Relaxed point defects in SnSi4 (I41/a)

Each is one defect in a periodic cell, named by the atoms that it adds and removes. Nearby atoms may have rearranged, and its site needn't be the most stable one. Unless it was free, the lattice is the bulk crystal's, which may come from another functional.

One Sn vacancy (Si40Sn9, charge +4), relaxed in r2SCAN+rVV10:
49
Lattice="0 8.9168 -5.6595 8.9168 0 -5.6595 -4.4584 -4.4584 -8.4893" pbc="T T T"
Si 1.912 3.428 -17.152
Si 3.524 2.624 -15.655
Si 5.368 6.259 -15.652
Sn 0.047 4.526 -15.598
Si 2.616 0.977 -14.265
Si -0.914 2.612 -14.093
Sn 4.454 4.436 -14.105
Si 0.965 1.879 -12.836
Sn 4.441 -0.005 -12.744
Si 6.279 3.429 -12.59
Si 2.609 5.417 -12.605
Si 2.343 -3.422 -12.365
Si -2.34 3.412 -12.42
Si -1.917 5.486 -11.502
Si 1.856 3.55 -11.428
Si 7.068 5.297 -11.388
Sn 0.011 0.022 -11.342
Si 3.521 -1.824 -11.167
Si -3.536 1.829 -11.184
Si 5.376 1.801 -11.171
Si 3.515 7.059 -11.198
Si -3.387 -2.307 -10.324
Si 3.505 2.611 -10.023
Si 5.39 6.275 -10.044
Sn -0.064 4.463 -9.894
Si 1.831 -0.917 -9.78
Si 7.068 0.894 -9.808
Si -1.813 0.984 -9.804
Si 6.278 -0.961 -8.616
Si -2.611 -0.906 -8.626
Si 2.625 0.968 -8.621
Sn 4.475 4.436 -8.497
Si 0.982 -2.588 -8.374
Si 7.891 2.513 -8.316
Si -0.955 2.615 -8.347
Si 1.017 6.399 -8.335
Si -1.058 6.715 -7.423
Si -0.93 -1.838 -7.257
Si 0.952 1.844 -7.228
Sn 4.437 -0.023 -7.067
Si 2.629 5.372 -6.965
Si 6.308 3.541 -6.921
Si 1.877 3.482 -5.821
Sn -0.012 0.01 -5.714
Si 5.428 1.836 -5.575
Si 3.545 2.641 -4.398
Si 1.834 -0.925 -4.187
Sn 0.083 4.381 -4.214
Si 2.663 0.942 -3.034

One Sn vacancy (Si40Sn9, charge -2), loosely relaxed in r2SCAN+rVV10:
49
Lattice="0 8.9168 -5.6595 8.9168 0 -5.6595 -4.4584 -4.4584 -8.4893" pbc="T T T"
Si 1.975 3.487 -17.108
Si 3.566 2.498 -15.685
Sn 0.071 4.418 -15.596
Si 5.512 6.313 -15.616
Si 2.509 0.975 -14.219
Sn 4.469 4.42 -14.159
Si -1.323 2.798 -14.096
Si -3.628 4.29 -13.651
Si 0.704 1.941 -12.917
Sn 4.432 0.007 -12.693
Si 3.044 -3.682 -12.642
Si 6.343 3.505 -12.588
Si 2.607 5.399 -12.617
Si -2.131 5.358 -11.728
Si 1.78 3.508 -11.472
Si -3.469 2.047 -11.384
Si 7.207 5.364 -11.387
Sn -0.028 0.02 -11.334
Si 3.565 7.025 -11.171
Si 3.581 -1.88 -11.134
Si 5.451 1.836 -11.148
Sn -0.203 4.445 -10.061
Si 3.499 2.604 -10.047
Si 5.49 6.26 -10.009
Si -1.94 0.974 -9.865
Si -3.43 -2.863 -9.766
Si 1.84 -0.965 -9.792
Si 7.123 0.918 -9.682
Si -2.635 -0.92 -8.633
Si 2.65 0.923 -8.607
Sn 4.51 4.419 -8.47
Si 0.914 -2.601 -8.356
Si 6.487 -0.991 -8.445
Si -0.965 2.582 -8.407
Si 0.887 6.248 -8.421
Si 8.086 2.486 -8.194
Si -0.985 -1.802 -7.175
Si 0.963 1.847 -7.219
Sn 4.528 -0.036 -7.044
Si 2.604 5.386 -6.994
Si 6.354 3.449 -6.885
Si -0.663 7.174 -6.901
Si 1.918 3.477 -5.784
Sn 0.039 0.008 -5.639
Si 5.616 1.72 -5.455
Si 3.617 2.535 -4.364
Si 1.888 -0.981 -4.097
Sn 0.108 4.373 -4.101
Si 2.648 0.932 -2.914

One Sn vacancy (Si40Sn9, charge +1, atomic moments summing to 0.4 μB), loosely relaxed in r2SCAN+rVV10:
49
Lattice="0 8.9168 -5.6595 8.9168 0 -5.6595 -4.4584 -4.4584 -8.4893" pbc="T T T"
Si 1.895 3.466 -17.134
Si 3.503 2.578 -15.672
Si 5.427 6.292 -15.654
Sn 0.032 4.45 -15.579
Si 2.571 0.962 -14.249
Sn 4.462 4.437 -14.15
Si -1.048 2.657 -14.046
Si 0.882 1.899 -12.862
Sn 4.433 0.001 -12.725
Si 2.768 -3.628 -12.639
Si 6.308 3.486 -12.603
Si -2.755 3.598 -12.649
Si 2.613 5.404 -12.614
Si -1.884 5.43 -11.484
Si 1.824 3.537 -11.439
Si 7.084 5.367 -11.409
Sn 0.006 0.012 -11.348
Si 3.552 -1.904 -11.224
Si 5.397 1.837 -11.186
Si -3.531 1.873 -11.234
Si 3.522 7.05 -11.188
Si -3.411 -2.36 -10.242
Si 3.49 2.6 -10.042
Si 5.405 6.256 -10.007
Sn -0.033 4.502 -9.894
Si 1.848 -0.98 -9.83
Si 7.054 0.897 -9.783
Si -1.832 1 -9.825
Si 6.313 -0.969 -8.56
Si -2.611 -0.884 -8.621
Si 2.62 0.918 -8.649
Sn 4.434 4.432 -8.48
Si 0.961 -2.613 -8.388
Si -0.937 2.626 -8.37
Si 7.905 2.549 -8.338
Si 0.929 6.353 -8.315
Si -0.944 -1.846 -7.23
Si 0.958 1.819 -7.228
Sn 4.444 -0.012 -7.067
Si -0.943 7.109 -7.089
Si 6.284 3.508 -6.919
Si 2.596 5.393 -6.946
Si 1.898 3.457 -5.808
Sn 0.001 -0.007 -5.68
Si 5.53 1.763 -5.538
Si 3.598 2.587 -4.39
Sn 0.068 4.39 -4.222
Si 1.84 -0.97 -4.125
Si 2.656 0.928 -2.997

One Sn vacancy (Si40Sn9, charge +3, atomic moments summing to 0.3 μB), relaxed in r2SCAN+rVV10:
49
Lattice="0 8.9168 -5.6595 8.9168 0 -5.6595 -4.4584 -4.4584 -8.4893" pbc="T T T"
Si 1.904 3.439 -17.141
Si 3.519 2.61 -15.662
Si 5.385 6.274 -15.658
Sn 0.043 4.493 -15.587
Si 2.613 0.968 -14.26
Si -0.947 2.615 -14.081
Sn 4.456 4.442 -14.124
Si 0.948 1.877 -12.85
Sn 4.449 -0.007 -12.738
Si 6.284 3.456 -12.596
Si 2.612 5.414 -12.608
Si -2.45 3.446 -12.489
Si 2.432 -3.456 -12.432
Si -1.901 5.466 -11.491
Si 1.851 3.54 -11.442
Si 7.072 5.328 -11.389
Sn 0.006 0.021 -11.342
Si 3.526 -1.836 -11.176
Si -3.536 1.831 -11.193
Si 5.384 1.817 -11.18
Si 3.517 7.065 -11.201
Si -3.397 -2.351 -10.272
Si 3.501 2.61 -10.03
Si 5.391 6.279 -10.035
Sn -0.041 4.479 -9.898
Si 1.833 -0.929 -9.79
Si 7.067 0.903 -9.803
Si -1.825 0.977 -9.801
Si 6.289 -0.952 -8.604
Si -2.605 -0.917 -8.612
Si 2.62 0.96 -8.626
Sn 4.465 4.437 -8.493
Si 0.979 -2.6 -8.379
Si -0.954 2.623 -8.357
Si 7.904 2.529 -8.327
Si 1.01 6.374 -8.345
Si -1.028 6.798 -7.361
Si -0.928 -1.847 -7.239
Si 0.948 1.842 -7.227
Sn 4.44 -0.011 -7.07
Si 2.623 5.374 -6.956
Si 6.306 3.532 -6.928
Si 1.869 3.479 -5.811
Sn -0.006 0.006 -5.702
Si 5.441 1.83 -5.571
Si 3.549 2.631 -4.395
Si 1.842 -0.933 -4.169
Sn 0.062 4.387 -4.216
Si 2.664 0.938 -3.014

One Si vacancy (Si39Sn10, charge +2), loosely relaxed in r2SCAN+rVV10:
49
Lattice="0 8.9168 -5.6595 8.9168 0 -5.6595 -4.4584 -4.4584 -8.4893" pbc="T T T"
Si 1.837 3.438 -17.085
Si 3.545 2.613 -15.671
Sn -0.004 4.433 -15.557
Sn 4.475 4.814 -14.576
Si 2.67 0.923 -14.196
Si -0.922 2.584 -14.037
Si 0.961 1.832 -12.838
Si 6.233 3.635 -12.789
Si 2.662 5.443 -12.682
Sn 4.48 -0.144 -12.59
Si -2.613 3.434 -12.6
Si 2.609 -3.577 -12.547
Si 1.916 3.533 -11.529
Si 7.045 5.406 -11.477
Si -1.843 5.288 -11.42
Sn 0.009 -0.009 -11.315
Si 5.362 1.932 -11.309
Si -3.514 1.782 -11.202
Si 3.517 7.068 -11.203
Si 3.532 -2.061 -10.967
Si -3.513 -2.636 -10.047
Si 3.501 2.625 -10.034
Si 5.394 6.28 -10.033
Si 7.073 1.063 -9.901
Sn 0.044 4.436 -9.906
Si -1.858 0.905 -9.762
Si 1.815 -0.989 -9.718
Si -2.637 -0.984 -8.606
Si 2.577 0.959 -8.642
Sn -4.45 -4.446 -8.475
Sn 4.466 4.446 -8.484
Si 6.438 -0.607 -8.395
Si -0.964 2.607 -8.404
Si 7.973 2.625 -8.358
Si 0.979 6.299 -8.384
Si 0.894 -2.645 -8.322
Si 0.914 1.839 -7.206
Si -0.921 7.041 -7.218
Si -1.042 -1.892 -7.136
Sn 4.391 0.065 -7.014
Si 6.321 3.529 -6.926
Si 2.609 5.382 -6.942
Si 1.846 3.487 -5.796
Sn 0 -0.029 -5.689
Si 5.438 1.891 -5.479
Si 3.502 2.611 -4.355
Sn -0.009 4.44 -4.279
Si 1.843 -0.954 -4.134
Si 2.623 0.934 -2.963

One Si vacancy (Si39Sn10, charge -2), loosely relaxed in r2SCAN+rVV10:
49
Lattice="0 8.9168 -5.6595 8.9168 0 -5.6595 -4.4584 -4.4584 -8.4893" pbc="T T T"
Si 1.922 3.463 -17.091
Si 3.558 2.533 -15.629
Sn 0.058 4.436 -15.549
Sn 4.389 4.65 -14.363
Si 2.7 0.867 -14.16
Si -0.929 2.593 -14.014
Si 0.976 1.808 -12.837
Si 6.218 3.59 -12.728
Si -2.625 3.529 -12.642
Si 2.611 5.382 -12.601
Sn 4.538 -0.19 -12.529
Si 2.85 -3.481 -12.362
Si 7.047 5.434 -11.518
Si -2.19 5.569 -11.473
Si 1.777 3.539 -11.423
Si 5.361 1.926 -11.258
Sn 0.201 -0.087 -11.247
Si -3.466 1.836 -11.215
Si 3.51 7.073 -11.198
Si 4.467 -2.227 -10.614
Si -3.506 -2.613 -10.032
Si 3.469 2.623 -10.012
Sn -0.197 4.548 -9.983
Si 5.41 6.297 -10.029
Si 2.193 -1.111 -9.758
Si -1.773 0.921 -9.807
Si 6.999 0.998 -9.798
Si 6.074 -0.976 -8.869
Si -2.604 -0.925 -8.631
Si 2.628 0.928 -8.587
Sn 4.471 4.452 -8.464
Si 7.969 2.622 -8.371
Si -0.974 2.654 -8.393
Si 0.874 6.323 -8.396
Si 0.977 -2.592 -8.344
Si -1.097 7.111 -7.351
Si -0.971 -1.867 -7.226
Si 0.931 1.867 -7.218
Sn 4.53 0.029 -7.026
Si 2.576 5.418 -6.965
Si 6.331 3.482 -6.881
Si 1.885 3.499 -5.777
Sn -0.053 0.024 -5.681
Sn 8.852 -0.03 -5.715
Si 5.557 1.806 -5.387
Si 3.586 2.595 -4.342
Sn -0.009 4.466 -4.278
Si 1.823 -0.938 -4.137
Si 2.638 0.937 -2.943

One Si vacancy (Si39Sn10, charge -4), loosely relaxed in r2SCAN+rVV10:
49
Lattice="0 8.9168 -5.6595 8.9168 0 -5.6595 -4.4584 -4.4584 -8.4893" pbc="T T T"
Si 1.879 3.503 -17.117
Si 3.557 2.726 -15.621
Sn 0.023 4.456 -15.558
Sn 4.673 4.938 -14.509
Si 2.677 0.98 -14.248
Si -0.96 2.632 -13.989
Si 0.959 1.848 -12.859
Si 6.213 3.514 -12.697
Si 2.703 5.395 -12.697
Sn 4.428 -0.125 -12.611
Si 2.64 -3.451 -12.544
Si -2.576 3.602 -12.525
Si 1.864 3.556 -11.466
Si 7.058 5.382 -11.492
Sn 0.013 -0.005 -11.295
Sn 8.899 8.881 -11.301
Si 5.437 1.831 -11.2
Si -3.524 1.884 -11.181
Si -2.17 5.602 -11.193
Si 3.504 7.084 -11.229
Si 3.771 -2.059 -10.935
Si 5.402 6.306 -10.057
Si -3.52 -2.617 -10.008
Si 3.516 2.592 -10.048
Sn -0.082 4.51 -9.984
Si 1.905 -1.013 -9.825
Si -1.866 0.951 -9.763
Si 6.993 0.828 -9.702
Si 6.178 -1.302 -8.884
Si -2.611 -0.953 -8.573
Si 2.636 0.911 -8.622
Sn 4.469 4.455 -8.497
Si -0.951 2.643 -8.369
Si 7.955 2.57 -8.374
Si 0.926 6.297 -8.363
Si 0.947 -2.592 -8.334
Si -1.017 7.089 -7.265
Sn 4.583 -0.06 -7.159
Si 0.951 1.83 -7.227
Si -0.993 -1.942 -7.138
Si 6.331 3.525 -6.93
Si 2.613 5.422 -6.945
Si 1.838 3.507 -5.794
Sn -0.05 0 -5.667
Si 5.427 1.828 -5.537
Si 3.517 2.611 -4.381
Sn -0.024 4.462 -4.232
Si 1.832 -0.956 -4.132
Si 2.608 0.949 -2.952

One Si vacancy (Si39Sn10, charge +1, atomic moments summing to 0.4 μB), loosely relaxed in r2SCAN+rVV10:
49
Lattice="0 8.9168 -5.6595 8.9168 0 -5.6595 -4.4584 -4.4584 -8.4893" pbc="T T T"
Si 1.835 3.434 -17.087
Si 3.531 2.602 -15.657
Sn -0.002 4.444 -15.551
Sn 4.445 4.805 -14.56
Si 2.663 0.914 -14.183
Si -0.929 2.616 -14.006
Si 0.957 1.838 -12.826
Si 6.24 3.631 -12.782
Si 2.654 5.445 -12.662
Sn 4.475 -0.152 -12.567
Si -2.631 3.488 -12.574
Si 2.61 -3.58 -12.55
Si 1.913 3.536 -11.51
Si 7.06 5.418 -11.495
Si -1.852 5.347 -11.371
Sn 0.012 -0.023 -11.316
Si 5.38 1.928 -11.3
Si -3.518 1.802 -11.197
Si 3.525 7.086 -11.212
Si 3.542 -2.102 -10.943
Si -3.517 -2.626 -10.037
Si 3.508 2.624 -10.027
Si 5.396 6.272 -10.041
Si 7.058 1.039 -9.853
Sn 0.051 4.459 -9.896
Si -1.857 0.911 -9.765
Si 1.824 -0.986 -9.716
Si 6.33 -0.871 -8.666
Si -2.639 -0.973 -8.598
Si 2.606 0.952 -8.629
Sn 4.465 4.455 -8.474
Si -0.951 2.615 -8.407
Si 7.971 2.629 -8.369
Si 0.973 6.315 -8.363
Si 0.895 -2.633 -8.31
Si 0.94 1.857 -7.207
Si -0.949 7.086 -7.234
Si -1.032 -1.863 -7.123
Sn 4.473 0.02 -7.072
Si 6.326 3.524 -6.922
Si 2.616 5.411 -6.923
Si 1.855 3.506 -5.789
Sn 0.002 0.015 -5.682
Sn 8.913 0 -5.662
Si 5.443 1.856 -5.513
Si 3.517 2.596 -4.372
Sn -0.013 4.448 -4.274
Si 1.845 -0.946 -4.134
Si 2.621 0.943 -2.96

One Si vacancy (Si39Sn10, charge -1, atomic moments summing to 0.5 μB), relaxed in r2SCAN+rVV10:
49
Lattice="0 8.9168 -5.6595 8.9168 0 -5.6595 -4.4584 -4.4584 -8.4893" pbc="T T T"
Si 1.919 3.466 -17.095
Si 3.55 2.526 -15.647
Sn 0.047 4.433 -15.557
Sn 4.373 4.613 -14.339
Si 2.689 0.872 -14.163
Si -0.933 2.598 -14.02
Si 0.965 1.819 -12.834
Si 6.232 3.586 -12.725
Si -2.644 3.511 -12.647
Si 2.604 5.412 -12.592
Sn 4.549 -0.157 -12.548
Si 2.856 -3.482 -12.362
Si 7.049 5.434 -11.516
Si -2.159 5.525 -11.47
Si 1.793 3.541 -11.435
Sn 0.174 -0.078 -11.259
Si -3.47 1.817 -11.221
Si 5.369 1.932 -11.242
Si 3.521 7.089 -11.191
Si 4.465 -2.229 -10.614
Si -3.517 -2.629 -10.037
Si 3.475 2.642 -10.008
Sn -0.173 4.541 -9.974
Si 5.415 6.296 -10.028
Si 2.159 -1.064 -9.762
Si -1.789 0.92 -9.793
Si 7.004 0.996 -9.795
Si 6.07 -0.973 -8.869
Si -2.599 -0.952 -8.638
Si 2.649 0.947 -8.583
Sn 4.475 4.463 -8.455
Si 0.981 -2.601 -8.362
Si -0.962 2.644 -8.396
Si 7.965 2.624 -8.37
Si 0.88 6.323 -8.394
Si -1.102 7.099 -7.357
Si -0.976 -1.859 -7.21
Si 0.936 1.861 -7.212
Sn 4.541 0.041 -7.018
Si 2.574 5.419 -6.963
Si 6.33 3.483 -6.882
Si 1.887 3.499 -5.78
Sn -0.044 0.025 -5.675
Sn 8.841 -0.042 -5.723
Si 5.564 1.817 -5.38
Si 3.58 2.595 -4.346
Sn -0.013 4.455 -4.285
Si 1.824 -0.939 -4.133
Si 2.637 0.939 -2.948

One Si vacancy (Si39Sn10, charge -3, atomic moments summing to 0.5 μB), relaxed in r2SCAN+rVV10:
49
Lattice="0 8.9168 -5.6595 8.9168 0 -5.6595 -4.4584 -4.4584 -8.4893" pbc="T T T"
Si 1.922 3.512 -17.113
Si 3.543 2.581 -15.637
Sn 0.05 4.443 -15.551
Sn 4.456 4.668 -14.35
Si 2.689 0.9 -14.192
Si -0.941 2.605 -14.004
Si 0.967 1.811 -12.842
Si 6.229 3.559 -12.696
Si -2.619 3.552 -12.615
Si 2.623 5.383 -12.619
Sn 4.464 -0.213 -12.541
Si 2.813 -3.398 -12.373
Si 7.052 5.426 -11.507
Si 1.804 3.532 -11.43
Si -2.164 5.577 -11.408
Si 5.378 1.874 -11.253
Sn 0.162 -0.075 -11.245
Si -3.484 1.851 -11.205
Si 3.512 7.073 -11.206
Si 4.466 -2.23 -10.614
Si -3.509 -2.613 -10.022
Si 3.49 2.608 -10.025
Sn -0.16 4.535 -9.986
Si 5.415 6.312 -10.029
Si 2.168 -1.118 -9.824
Si -1.799 0.929 -9.797
Si 7 0.948 -9.775
Si 6.11 -1.058 -8.856
Si -2.616 -0.923 -8.611
Si 2.621 0.908 -8.616
Sn 4.474 4.453 -8.477
Si 0.979 -2.578 -8.359
Si 7.965 2.607 -8.37
Si -0.965 2.651 -8.386
Si 0.889 6.315 -8.384
Si -1.068 7.115 -7.317
Si -0.972 -1.88 -7.212
Si 0.943 1.855 -7.226
Sn 4.533 0.014 -7.064
Si 2.589 5.419 -6.959
Si 6.326 3.491 -6.893
Si 1.873 3.5 -5.783
Sn -0.047 0.016 -5.679
Sn 8.845 -0.014 -5.677
Si 5.53 1.801 -5.424
Si 3.573 2.602 -4.357
Sn -0.012 4.465 -4.264
Si 1.83 -0.943 -4.133
Si 2.631 0.946 -2.946

One interstitial Sn atom (Si40Sn11, charge +2), loosely relaxed in r2SCAN+rVV10:
51
Lattice="0 8.9168 -5.6595 8.9168 0 -5.6595 -4.4584 -4.4584 -8.4893" pbc="T T T"
Si 1.816 3.542 -17.174
Si 3.428 2.439 -15.879
Sn -0.016 4.459 -15.614
Si 2.589 0.912 -14.338
Sn 4.336 4.171 -14.246
Si -0.929 2.591 -14.1
Si 0.954 1.844 -12.929
Si 5.259 6.257 -12.869
Sn 4.472 0.015 -12.826
Si 2.608 -3.513 -12.692
Si -2.562 3.483 -12.682
Si 2.583 5.395 -12.667
Si 6.316 3.493 -12.634
Si -1.643 5.331 -11.6
Si 1.884 3.477 -11.5
Sn -0.038 0.038 -11.381
Si 7.138 5.41 -11.442
Si 3.377 -1.768 -11.349
Si -3.474 1.847 -11.266
Si 5.415 1.821 -11.234
Si 3.496 7.086 -11.223
Sn 5.415 -2.632 -10.152
Si -3.501 -2.601 -10.085
Si 3.537 2.603 -10.094
Si 5.416 6.3 -10.047
Si 1.8 -0.927 -9.866
Sn 0.08 4.431 -9.942
Si -1.861 0.963 -9.816
Si 7.126 1.02 -9.844
Si -2.595 -0.948 -8.674
Si 2.551 0.97 -8.716
Si 6.372 -0.793 -8.57
Sn -4.398 -4.415 -8.501
Si 0.972 -2.598 -8.462
Sn 4.445 4.448 -8.545
Si -0.95 2.625 -8.423
Si 7.989 2.642 -8.398
Si 0.958 6.307 -8.414
Si -0.905 -1.838 -7.295
Si 0.931 1.85 -7.257
Si -0.888 7.123 -7.2
Sn 4.38 0.139 -7.105
Si 6.287 3.49 -7.013
Si 2.612 5.403 -7.008
Si 1.882 3.488 -5.871
Sn 0.004 -0.005 -5.73
Si 5.406 1.889 -5.555
Si 3.513 2.629 -4.41
Sn 0.098 4.424 -4.286
Si 1.813 -0.925 -4.145
Si 2.618 0.972 -3.008

One interstitial Sn atom (Si40Sn11, charge +4), loosely relaxed in r2SCAN+rVV10:
51
Lattice="0 8.9168 -5.6595 8.9168 0 -5.6595 -4.4584 -4.4584 -8.4893" pbc="T T T"
Si 1.846 3.519 -17.106
Si 3.488 2.606 -15.698
Sn 0.02 4.46 -15.546
Si 2.609 0.958 -14.292
Sn 4.439 4.426 -14.156
Sn 4.452 -4.408 -14.135
Si -0.895 2.631 -14.007
Si 0.965 1.818 -12.852
Sn 4.426 0.012 -12.735
Si -2.651 3.375 -12.65
Si 2.592 -3.514 -12.591
Si 6.28 3.528 -12.596
Si 2.593 5.407 -12.628
Si -1.999 5.342 -11.567
Si 1.903 3.486 -11.512
Si 7.036 5.396 -11.415
Sn -0.01 -0.008 -11.337
Si 3.458 -1.82 -11.224
Si -3.541 1.812 -11.176
Si 5.386 1.86 -11.234
Si 3.49 7.037 -11.211
Si -3.498 -2.621 -10.025
Si 5.3 -2.623 -10.033
Si 3.537 2.64 -10.047
Si 5.385 6.324 -10.007
Sn 0.1 4.255 -9.859
Si 1.815 -0.944 -9.784
Si -1.861 0.912 -9.801
Si 7.029 1.027 -9.768
Si 2.66 0.953 -8.71
Si -2.672 -0.932 -8.635
Si 6.224 -0.902 -8.576
Sn 4.524 4.434 -8.507
Si 0.952 -2.595 -8.371
Si -1.031 2.548 -8.334
Si 7.989 2.628 -8.345
Si 1.093 6.193 -8.197
Si 1.079 2.034 -7.364
Si -0.989 -1.834 -7.263
Si -0.893 7.033 -7.091
Sn 4.363 0.069 -6.977
Si 6.338 3.501 -6.936
Si 2.79 5.342 -6.85
Sn -0.024 0.312 -5.86
Si 1.862 3.531 -5.736
Si 5.425 1.875 -5.518
Si 3.503 2.584 -4.354
Sn -0.721 -1.87 -4.332
Sn -0.017 4.454 -4.234
Si 1.921 -0.984 -4.029
Si 2.623 0.956 -2.929

One interstitial Sn atom (Si40Sn11, charge -2), relaxed in r2SCAN+rVV10:
51
Lattice="0 8.9168 -5.6595 8.9168 0 -5.6595 -4.4584 -4.4584 -8.4893" pbc="T T T"
Si 1.708 3.498 -17.023
Si 3.505 2.61 -15.755
Si 5.431 6.28 -15.711
Sn -0.084 4.504 -15.494
Si 2.74 0.939 -14.294
Sn 4.469 4.418 -14.183
Si -0.756 2.542 -13.921
Sn 4.521 -0.069 -12.754
Si 1.141 1.787 -12.822
Si 6.286 3.405 -12.652
Si 2.66 5.391 -12.605
Si 2.401 -3.434 -12.488
Si -2.417 3.486 -12.541
Si 6.992 5.355 -11.544
Si 1.885 3.52 -11.417
Si -1.772 5.418 -11.423
Sn 0.06 0.007 -11.314
Si 3.52 -1.852 -11.184
Si 5.41 1.787 -11.214
Si -3.479 1.851 -11.231
Si 3.532 7.087 -11.222
Sn 8.193 7.957 -10.456
Si -3.375 -2.356 -10.249
Si 5.396 6.296 -10.052
Si 3.545 2.594 -10.037
Si 7.098 0.941 -9.812
Si -1.791 0.987 -9.786
Sn 0.096 4.565 -9.822
Si 1.886 -0.958 -9.749
Si 6.302 -0.939 -8.669
Si -2.512 -0.921 -8.641
Si 2.624 0.964 -8.615
Sn 4.472 4.453 -8.514
Si 7.982 2.644 -8.431
Si -0.91 2.655 -8.41
Si 1.007 -2.614 -8.337
Si 1.058 6.548 -8.259
Si -0.909 -1.875 -7.223
Si 0.961 1.891 -7.234
Si -1.03 7.037 -7.248
Sn 4.495 0.019 -7.092
Si 6.38 3.553 -7.005
Si 2.694 5.477 -6.949
Sn 1.364 8.731 -6.495
Si 1.849 3.581 -5.854
Sn 0.024 0.029 -5.723
Si 5.455 1.916 -5.621
Si 3.593 2.765 -4.537
Sn -0.023 4.498 -4.328
Si 1.906 -0.837 -4.17
Si 2.747 1.131 -3.144

One interstitial Sn atom (Si40Sn11, charge +3, atomic moments summing to 0.5 μB), loosely relaxed in r2SCAN+rVV10:
51
Lattice="0 8.9168 -5.6595 8.9168 0 -5.6595 -4.4584 -4.4584 -8.4893" pbc="T T T"
Si 1.842 3.516 -17.097
Si 3.487 2.598 -15.695
Si 5.31 6.278 -15.689
Sn 0.015 4.468 -15.548
Si 2.613 0.944 -14.285
Sn 4.45 -4.43 -14.138
Sn 4.43 4.422 -14.148
Si -0.893 2.633 -14.008
Si 0.967 1.819 -12.858
Sn 4.437 0.002 -12.733
Si -2.66 3.37 -12.658
Si 2.595 -3.52 -12.595
Si 6.278 3.526 -12.593
Si 2.598 5.411 -12.619
Si -1.969 5.316 -11.555
Si 1.915 3.478 -11.506
Si 7.048 5.393 -11.409
Sn -0.012 0.003 -11.328
Si 3.467 -1.83 -11.216
Si -3.542 1.809 -11.171
Si 5.407 1.844 -11.223
Si 3.506 7.04 -11.198
Si 3.55 2.627 -10.053
Si -3.505 -2.625 -10.023
Si 5.397 6.32 -10.01
Sn 0.073 4.262 -9.902
Si 1.82 -0.942 -9.784
Si -1.864 0.917 -9.789
Si 7.05 0.998 -9.765
Si 2.641 0.968 -8.697
Si -2.657 -0.943 -8.626
Si 6.194 -0.913 -8.546
Sn 4.512 4.437 -8.505
Si 0.957 -2.596 -8.366
Si -1.032 2.569 -8.337
Si 7.984 2.618 -8.34
Si 1.061 6.215 -8.224
Si 1.056 2.066 -7.372
Si -0.97 -1.833 -7.257
Si -0.94 7.046 -7.11
Sn 4.351 0.071 -6.985
Si 6.325 3.496 -6.938
Si 2.765 5.369 -6.872
Sn 0.059 0.307 -5.847
Si 1.87 3.543 -5.743
Si 5.419 1.87 -5.511
Si 3.51 2.596 -4.356
Sn -0.744 -1.843 -4.348
Sn -0.014 4.444 -4.232
Si 1.918 -0.961 -4.063
Si 2.625 0.965 -2.927

One interstitial Sn atom (Si40Sn11, charge -1, atomic moments summing to 0.3 μB), relaxed in r2SCAN+rVV10:
51
Lattice="0 8.9168 -5.6595 8.9168 0 -5.6595 -4.4584 -4.4584 -8.4893" pbc="T T T"
Si 1.739 3.519 -17.019
Si 3.513 2.625 -15.722
Si 5.426 6.294 -15.698
Sn -0.039 4.534 -15.504
Si 2.7 0.954 -14.288
Sn 4.479 4.438 -14.164
Si -0.849 2.599 -13.986
Si 1.067 1.833 -12.866
Sn 4.503 -0.039 -12.744
Si 6.303 3.443 -12.63
Si 2.661 5.412 -12.606
Si 2.451 -3.42 -12.487
Si -2.507 3.471 -12.54
Si 1.892 3.517 -11.457
Si -1.819 5.422 -11.452
Si 7.04 5.377 -11.491
Sn 0.059 0.028 -11.327
Si 3.527 -1.824 -11.168
Si -3.47 1.823 -11.169
Si 5.422 1.811 -11.206
Si 3.549 7.094 -11.217
Sn 8.236 7.944 -10.425
Si -3.376 -2.365 -10.214
Si 3.543 2.607 -10.048
Si 5.406 6.308 -10.033
Sn 0.045 4.474 -9.912
Si 1.883 -0.926 -9.752
Si -1.78 0.963 -9.759
Si 7.106 0.952 -9.8
Si 6.318 -0.93 -8.656
Si -2.525 -0.922 -8.607
Si 2.637 0.979 -8.614
Sn 4.484 4.449 -8.514
Si -0.912 2.643 -8.384
Si 7.989 2.641 -8.409
Si 1.027 6.392 -8.395
Si 1.007 -2.58 -8.331
Si -0.981 7.014 -7.282
Si -0.898 -1.847 -7.194
Si 0.976 1.892 -7.225
Sn 4.503 0.022 -7.089
Si 6.38 3.551 -6.996
Si 2.67 5.459 -6.987
Sn 1.283 8.617 -6.662
Si 1.87 3.573 -5.843
Sn 0.04 0.041 -5.694
Si 5.472 1.908 -5.608
Si 3.61 2.749 -4.519
Sn 0.014 4.477 -4.296
Si 1.915 -0.858 -4.155
Si 2.745 1.129 -3.111
